Relaxed structures from a DFT study of Ta(CH3OH)(NH2) adsorbed on N-terminated ε-TaN(10-11)

They can include metastable forms and reference structures, such as a clean host or a free molecule. Learned potentials proposed many of the starting structures, and made any amorphous part.

A slab (CH6N49OTa49), relaxed in rev-vdW-DF2 with the first 56 atoms held:
106
Lattice="10.7408 0 0 0 10.4199 0 0 0 27.5" pbc="T T F"
N 3.712 1.023 6
N 9.083 3.628 6
N 3.712 6.233 6
N 9.083 8.838 6
Ta 5.541 0 6.553
Ta 0.17 2.605 6.553
Ta 5.541 5.21 6.553
Ta 0.17 7.815 6.553
Ta 2.224 0 6.961
N 7.594 0.559 6.961
Ta 7.594 2.605 6.961
N 2.224 3.164 6.961
Ta 2.224 5.21 6.961
N 7.594 5.769 6.961
Ta 7.594 7.815 6.961
N 2.224 8.374 6.961
Ta 9.648 0 7.369
Ta 4.277 2.605 7.369
Ta 9.648 5.21 7.369
Ta 4.277 7.815 7.369
N 0.735 1.023 7.922
N 6.106 3.628 7.922
N 0.735 6.233 7.922
N 6.106 8.838 7.922
N 5.292 1.023 8.447
N 10.662 3.628 8.447
N 5.292 6.233 8.447
N 10.662 8.838 8.447
Ta 7.12 0 9
Ta 1.75 2.605 9
Ta 7.12 5.21 9
Ta 1.75 7.815 9
Ta 3.803 0 9.408
N 9.174 0.559 9.408
Ta 9.174 2.605 9.408
N 3.803 3.164 9.408
Ta 3.803 5.21 9.408
N 9.174 5.769 9.408
Ta 9.174 7.815 9.408
N 3.803 8.374 9.408
Ta 0.486 0 9.816
Ta 5.857 2.605 9.816
Ta 0.486 5.21 9.816
Ta 5.857 7.815 9.816
N 2.315 1.023 10.369
N 7.685 3.628 10.369
N 2.315 6.233 10.369
N 7.685 8.838 10.369
N 6.872 1.023 10.894
N 1.501 3.628 10.894
N 6.872 6.233 10.894
N 1.501 8.838 10.894
Ta 8.7 0 11.447
Ta 3.33 2.605 11.447
Ta 8.7 5.21 11.447
Ta 3.33 7.815 11.447
N 0.007 5.756 11.849
Ta 0.015 7.799 11.85
N 5.392 8.379 11.839
N 0.011 0.542 11.86
Ta 0.026 2.58 11.85
N 5.385 3.166 11.86
Ta 5.393 5.207 11.866
Ta 5.388 10.413 11.856
Ta 2.065 0.007 12.266
Ta 7.442 2.604 12.27
Ta 2.058 5.202 12.263
Ta 7.446 7.804 12.274
N 3.901 1.026 12.806
N 9.285 3.614 12.789
N 3.882 6.232 12.785
N 9.271 8.828 12.803
N 8.407 0.996 13.335
N 3.05 3.617 13.344
N 8.428 6.189 13.343
N 3.028 8.829 13.333
Ta 4.972 2.638 13.943
Ta 10.351 5.193 13.922
Ta 4.896 7.85 13.879
Ta 10.354 10.403 13.94
Ta 6.862 0.027 14.3
N 1.632 0.584 14.323
Ta 1.504 2.596 14.273
N 7.024 3.19 14.339
Ta 6.91 5.202 14.311
N 1.623 5.759 14.345
Ta 1.496 7.785 14.263
N 6.984 8.403 14.294
Ta 3.725 0.04 14.606
Ta 9.097 2.625 14.596
Ta 3.7 5.268 14.586
Ta 9.071 7.762 14.683
N 0.046 8.775 15.138
N 5.372 1.016 15.167
N 0.009 3.564 15.17
N 5.347 6.268 15.309
Ta 6.537 7.596 16.144
N 8.518 8.003 16.855
H 8.84 8.945 17.11
H 9.089 7.323 17.364
H 3.971 6.861 18.023
H 4.773 5.257 18.127
O 6.009 6.959 18.223
C 4.753 6.281 18.525
H 6.742 6.557 18.724
H 4.594 6.286 19.61

A slab (CH6N49OTa49), relaxed in rev-vdW-DF2 with the first 56 atoms held:
106
Lattice="10.7408 0 0 0 10.4199 0 0 0 27.5" pbc="T T F"
N 3.712 1.023 6
N 9.083 3.628 6
N 3.712 6.233 6
N 9.083 8.838 6
Ta 5.541 0 6.553
Ta 0.17 2.605 6.553
Ta 5.541 5.21 6.553
Ta 0.17 7.815 6.553
Ta 2.224 0 6.961
N 7.594 0.559 6.961
Ta 7.594 2.605 6.961
N 2.224 3.164 6.961
Ta 2.224 5.21 6.961
N 7.594 5.769 6.961
Ta 7.594 7.815 6.961
N 2.224 8.374 6.961
Ta 9.648 0 7.369
Ta 4.277 2.605 7.369
Ta 9.648 5.21 7.369
Ta 4.277 7.815 7.369
N 0.735 1.023 7.922
N 6.106 3.628 7.922
N 0.735 6.233 7.922
N 6.106 8.838 7.922
N 5.292 1.023 8.447
N 10.662 3.628 8.447
N 5.292 6.233 8.447
N 10.662 8.838 8.447
Ta 7.12 0 9
Ta 1.75 2.605 9
Ta 7.12 5.21 9
Ta 1.75 7.815 9
Ta 3.803 0 9.408
N 9.174 0.559 9.408
Ta 9.174 2.605 9.408
N 3.803 3.164 9.408
Ta 3.803 5.21 9.408
N 9.174 5.769 9.408
Ta 9.174 7.815 9.408
N 3.803 8.374 9.408
Ta 0.486 0 9.816
Ta 5.857 2.605 9.816
Ta 0.486 5.21 9.816
Ta 5.857 7.815 9.816
N 2.315 1.023 10.369
N 7.685 3.628 10.369
N 2.315 6.233 10.369
N 7.685 8.838 10.369
N 6.872 1.023 10.894
N 1.501 3.628 10.894
N 6.872 6.233 10.894
N 1.501 8.838 10.894
Ta 8.7 0 11.447
Ta 3.33 2.605 11.447
Ta 8.7 5.21 11.447
Ta 3.33 7.815 11.447
N 0.022 0.574 11.837
Ta 0.015 2.608 11.855
N 5.378 3.147 11.864
Ta 5.397 5.184 11.85
N 0.013 5.769 11.854
Ta 0.023 7.811 11.861
N 5.385 8.363 11.855
Ta 5.386 10.407 11.853
Ta 7.428 2.607 12.269
Ta 2.069 5.203 12.271
Ta 7.44 7.81 12.272
Ta 2.077 10.412 12.253
N 3.897 1.02 12.788
N 9.265 3.632 12.806
N 3.914 6.214 12.789
N 9.268 8.848 12.788
N 8.399 1.016 13.334
N 3.02 3.587 13.343
N 3.075 8.787 13.332
N 8.426 6.225 13.352
Ta 10.284 0.063 13.88
Ta 4.961 2.58 13.947
Ta 10.347 5.244 13.938
Ta 4.997 7.789 13.926
N 1.603 0.568 14.217
N 6.988 3.185 14.324
Ta 6.879 5.196 14.268
N 1.652 5.794 14.333
Ta 1.535 7.803 14.278
N 7.023 8.386 14.339
Ta 6.86 10.398 14.282
Ta 1.533 2.64 14.423
Ta 9.084 2.654 14.603
Ta 3.728 5.221 14.594
Ta 9.143 7.902 14.591
Ta 3.697 10.357 14.658
N 5.369 0.935 15.165
N 10.692 3.656 15.185
N 5.386 6.163 15.165
N 0.059 8.898 15.317
Ta 1.287 10.383 16.117
N 1.543 1.959 16.71
H 2.445 2.265 17.089
H 0.795 2.537 17.104
H 2.606 8.74 17.367
H 0.821 7.231 17.517
O 1.791 9.075 17.835
C 1.001 7.954 18.325
H 0.046 8.366 18.669
H 1.534 7.487 19.162

A slab (CH6N49OTa49), relaxed in rev-vdW-DF2 with the first 56 atoms held:
106
Lattice="10.7408 0 0 0 10.4199 0 0 0 27.5" pbc="T T F"
N 3.712 1.023 6
N 9.083 3.628 6
N 3.712 6.233 6
N 9.083 8.838 6
Ta 5.541 0 6.553
Ta 0.17 2.605 6.553
Ta 5.541 5.21 6.553
Ta 0.17 7.815 6.553
Ta 2.224 0 6.961
N 7.594 0.559 6.961
Ta 7.594 2.605 6.961
N 2.224 3.164 6.961
Ta 2.224 5.21 6.961
N 7.594 5.769 6.961
Ta 7.594 7.815 6.961
N 2.224 8.374 6.961
Ta 9.648 0 7.369
Ta 4.277 2.605 7.369
Ta 9.648 5.21 7.369
Ta 4.277 7.815 7.369
N 0.735 1.023 7.922
N 6.106 3.628 7.922
N 0.735 6.233 7.922
N 6.106 8.838 7.922
N 5.292 1.023 8.447
N 10.662 3.628 8.447
N 5.292 6.233 8.447
N 10.662 8.838 8.447
Ta 7.12 0 9
Ta 1.75 2.605 9
Ta 7.12 5.21 9
Ta 1.75 7.815 9
Ta 3.803 0 9.408
N 9.174 0.559 9.408
Ta 9.174 2.605 9.408
N 3.803 3.164 9.408
Ta 3.803 5.21 9.408
N 9.174 5.769 9.408
Ta 9.174 7.815 9.408
N 3.803 8.374 9.408
Ta 0.486 0 9.816
Ta 5.857 2.605 9.816
Ta 0.486 5.21 9.816
Ta 5.857 7.815 9.816
N 2.315 1.023 10.369
N 7.685 3.628 10.369
N 2.315 6.233 10.369
N 7.685 8.838 10.369
N 6.872 1.023 10.894
N 1.501 3.628 10.894
N 6.872 6.233 10.894
N 1.501 8.838 10.894
Ta 8.7 0 11.447
Ta 3.33 2.605 11.447
Ta 8.7 5.21 11.447
Ta 3.33 7.815 11.447
N 5.378 3.152 11.849
Ta 5.385 5.194 11.85
N 0.022 5.774 11.839
N 0.014 0.561 11.86
Ta 0.023 2.601 11.865
Ta 0.018 7.808 11.856
N 5.381 8.357 11.86
Ta 5.396 10.395 11.85
Ta 2.072 -0.001 12.27
Ta 7.429 2.597 12.262
Ta 2.076 5.2 12.275
Ta 7.435 7.821 12.266
N 3.914 1.009 12.789
N 9.252 3.627 12.785
N 3.901 6.222 12.803
N 9.271 8.841 12.806
N 8.42 1.012 13.344
N 3.058 3.584 13.343
N 8.399 6.223 13.334
N 3.037 8.811 13.335
Ta 10.342 0.033 13.943
Ta 4.981 2.588 13.922
Ta 10.267 5.245 13.88
Ta 4.984 7.798 13.94
N 1.653 0.585 14.338
Ta 1.54 2.596 14.31
N 6.993 3.154 14.344
Ta 6.866 5.18 14.262
N 1.613 5.8 14.294
Ta 1.491 7.843 14.299
N 7.002 8.399 14.323
Ta 6.875 10.411 14.274
Ta 3.727 0.019 14.596
Ta 9.071 2.662 14.586
Ta 9.095 7.856 14.606
Ta 3.701 5.158 14.683
N 5.416 6.17 15.138
N 5.379 0.96 15.17
N 0.002 8.831 15.167
N 10.718 3.661 15.308
Ta 1.169 4.987 16.145
N 3.146 5.411 16.855
H 3.463 6.358 17.096
H 3.728 4.741 17.367
H 10.326 2.481 18.062
H 9.408 4.025 18.066
O 0.699 4.263 18.21
C 10.247 3.48 18.513
H 1.471 3.903 18.684
H 10.123 3.421 19.602

A slab (CH6N49OTa49), relaxed in rev-vdW-DF2 with the first 56 atoms held:
106
Lattice="10.7408 0 0 0 10.4199 0 0 0 27.5" pbc="T T F"
N 3.712 1.023 6
N 9.083 3.628 6
N 3.712 6.233 6
N 9.083 8.838 6
Ta 5.541 0 6.553
Ta 0.17 2.605 6.553
Ta 5.541 5.21 6.553
Ta 0.17 7.815 6.553
Ta 2.224 0 6.961
N 7.594 0.559 6.961
Ta 7.594 2.605 6.961
N 2.224 3.164 6.961
Ta 2.224 5.21 6.961
N 7.594 5.769 6.961
Ta 7.594 7.815 6.961
N 2.224 8.374 6.961
Ta 9.648 0 7.369
Ta 4.277 2.605 7.369
Ta 9.648 5.21 7.369
Ta 4.277 7.815 7.369
N 0.735 1.023 7.922
N 6.106 3.628 7.922
N 0.735 6.233 7.922
N 6.106 8.838 7.922
N 5.292 1.023 8.447
N 10.662 3.628 8.447
N 5.292 6.233 8.447
N 10.662 8.838 8.447
Ta 7.12 0 9
Ta 1.75 2.605 9
Ta 7.12 5.21 9
Ta 1.75 7.815 9
Ta 3.803 0 9.408
N 9.174 0.559 9.408
Ta 9.174 2.605 9.408
N 3.803 3.164 9.408
Ta 3.803 5.21 9.408
N 9.174 5.769 9.408
Ta 9.174 7.815 9.408
N 3.803 8.374 9.408
Ta 0.486 0 9.816
Ta 5.857 2.605 9.816
Ta 0.486 5.21 9.816
Ta 5.857 7.815 9.816
N 2.315 1.023 10.369
N 7.685 3.628 10.369
N 2.315 6.233 10.369
N 7.685 8.838 10.369
N 6.872 1.023 10.894
N 1.501 3.628 10.894
N 6.872 6.233 10.894
N 1.501 8.838 10.894
Ta 8.7 0 11.447
Ta 3.33 2.605 11.447
Ta 8.7 5.21 11.447
Ta 3.33 7.815 11.447
N 0.022 0.574 11.837
Ta 5.397 5.184 11.85
Ta 0.015 2.608 11.855
N 5.378 3.147 11.864
N 0.013 5.769 11.855
Ta 0.022 7.811 11.862
N 5.385 8.364 11.854
Ta 5.386 10.407 11.854
Ta 7.428 2.607 12.27
Ta 2.069 5.203 12.27
Ta 7.439 7.81 12.272
Ta 2.077 10.412 12.252
N 3.897 1.02 12.789
N 9.266 3.633 12.806
N 3.914 6.214 12.788
N 9.268 8.848 12.791
N 8.399 1.017 13.334
N 3.021 3.587 13.342
N 3.074 8.786 13.331
N 8.424 6.224 13.353
Ta 10.285 0.063 13.882
Ta 4.96 2.58 13.948
Ta 10.345 5.246 13.94
Ta 4.996 7.788 13.924
N 1.607 0.567 14.211
N 6.988 3.185 14.324
Ta 6.878 5.195 14.27
N 1.653 5.795 14.33
Ta 1.534 7.804 14.279
N 7.022 8.386 14.34
Ta 6.86 10.399 14.283
Ta 1.532 2.64 14.417
Ta 9.085 2.654 14.603
Ta 3.727 5.222 14.593
Ta 9.138 7.899 14.595
Ta 3.695 10.357 14.656
N 5.368 0.934 15.167
N 10.694 3.655 15.185
N 5.384 6.165 15.167
N 0.053 8.896 15.319
Ta 1.274 10.397 16.113
N 1.549 1.955 16.73
H 2.454 2.283 17.08
H 0.803 2.544 17.114
H 0.833 8.229 17.523
H 3.193 8.064 17.793
O 1.32 9.016 17.849
C 2.553 8.6 18.508
H 3.054 9.517 18.834
H 2.297 7.977 19.375

A slab (CH6N49OTa49), relaxed in rev-vdW-DF2 with the first 56 atoms held:
106
Lattice="10.7408 0 0 0 10.4199 0 0 0 27.5" pbc="T T F"
N 3.712 1.023 6
N 9.083 3.628 6
N 3.712 6.233 6
N 9.083 8.838 6
Ta 5.541 0 6.553
Ta 0.17 2.605 6.553
Ta 5.541 5.21 6.553
Ta 0.17 7.815 6.553
Ta 2.224 0 6.961
N 7.594 0.559 6.961
Ta 7.594 2.605 6.961
N 2.224 3.164 6.961
Ta 2.224 5.21 6.961
N 7.594 5.769 6.961
Ta 7.594 7.815 6.961
N 2.224 8.374 6.961
Ta 9.648 0 7.369
Ta 4.277 2.605 7.369
Ta 9.648 5.21 7.369
Ta 4.277 7.815 7.369
N 0.735 1.023 7.922
N 6.106 3.628 7.922
N 0.735 6.233 7.922
N 6.106 8.838 7.922
N 5.292 1.023 8.447
N 10.662 3.628 8.447
N 5.292 6.233 8.447
N 10.662 8.838 8.447
Ta 7.12 0 9
Ta 1.75 2.605 9
Ta 7.12 5.21 9
Ta 1.75 7.815 9
Ta 3.803 0 9.408
N 9.174 0.559 9.408
Ta 9.174 2.605 9.408
N 3.803 3.164 9.408
Ta 3.803 5.21 9.408
N 9.174 5.769 9.408
Ta 9.174 7.815 9.408
N 3.803 8.374 9.408
Ta 0.486 0 9.816
Ta 5.857 2.605 9.816
Ta 0.486 5.21 9.816
Ta 5.857 7.815 9.816
N 2.315 1.023 10.369
N 7.685 3.628 10.369
N 2.315 6.233 10.369
N 7.685 8.838 10.369
N 6.872 1.023 10.894
N 1.501 3.628 10.894
N 6.872 6.233 10.894
N 1.501 8.838 10.894
Ta 8.7 0 11.447
Ta 3.33 2.605 11.447
Ta 8.7 5.21 11.447
Ta 3.33 7.815 11.447
N 0.007 5.756 11.849
Ta 0.015 7.799 11.85
N 5.392 8.38 11.839
N 0.011 0.542 11.86
Ta 0.026 2.58 11.85
N 5.385 3.166 11.86
Ta 5.393 5.207 11.866
Ta 5.388 10.413 11.856
Ta 2.065 0.007 12.266
Ta 7.442 2.604 12.27
Ta 2.058 5.202 12.263
Ta 7.446 7.804 12.274
N 3.901 1.026 12.806
N 9.285 3.614 12.789
N 3.882 6.232 12.785
N 9.271 8.828 12.803
N 8.407 0.996 13.335
N 3.049 3.617 13.344
N 8.428 6.189 13.343
N 3.029 8.829 13.334
Ta 4.972 2.638 13.943
Ta 10.351 5.193 13.922
Ta 4.896 7.85 13.879
Ta 10.354 10.403 13.94
Ta 6.862 0.028 14.3
N 1.632 0.584 14.323
Ta 1.504 2.596 14.274
N 7.024 3.19 14.339
Ta 6.91 5.202 14.311
N 1.623 5.759 14.344
Ta 1.495 7.785 14.263
N 6.984 8.404 14.293
Ta 3.725 0.041 14.606
Ta 9.097 2.624 14.596
Ta 3.7 5.268 14.586
Ta 9.071 7.763 14.683
N 0.046 8.775 15.138
N 5.372 1.016 15.167
N 0.009 3.564 15.17
N 5.347 6.268 15.309
Ta 6.538 7.596 16.144
N 8.517 8.01 16.855
H 8.838 8.954 17.103
H 9.093 7.334 17.365
H 4 6.759 18.046
H 4.863 5.185 18.11
O 6.035 6.93 18.22
C 4.811 6.2 18.526
H 6.788 6.555 18.713
H 4.666 6.181 19.614
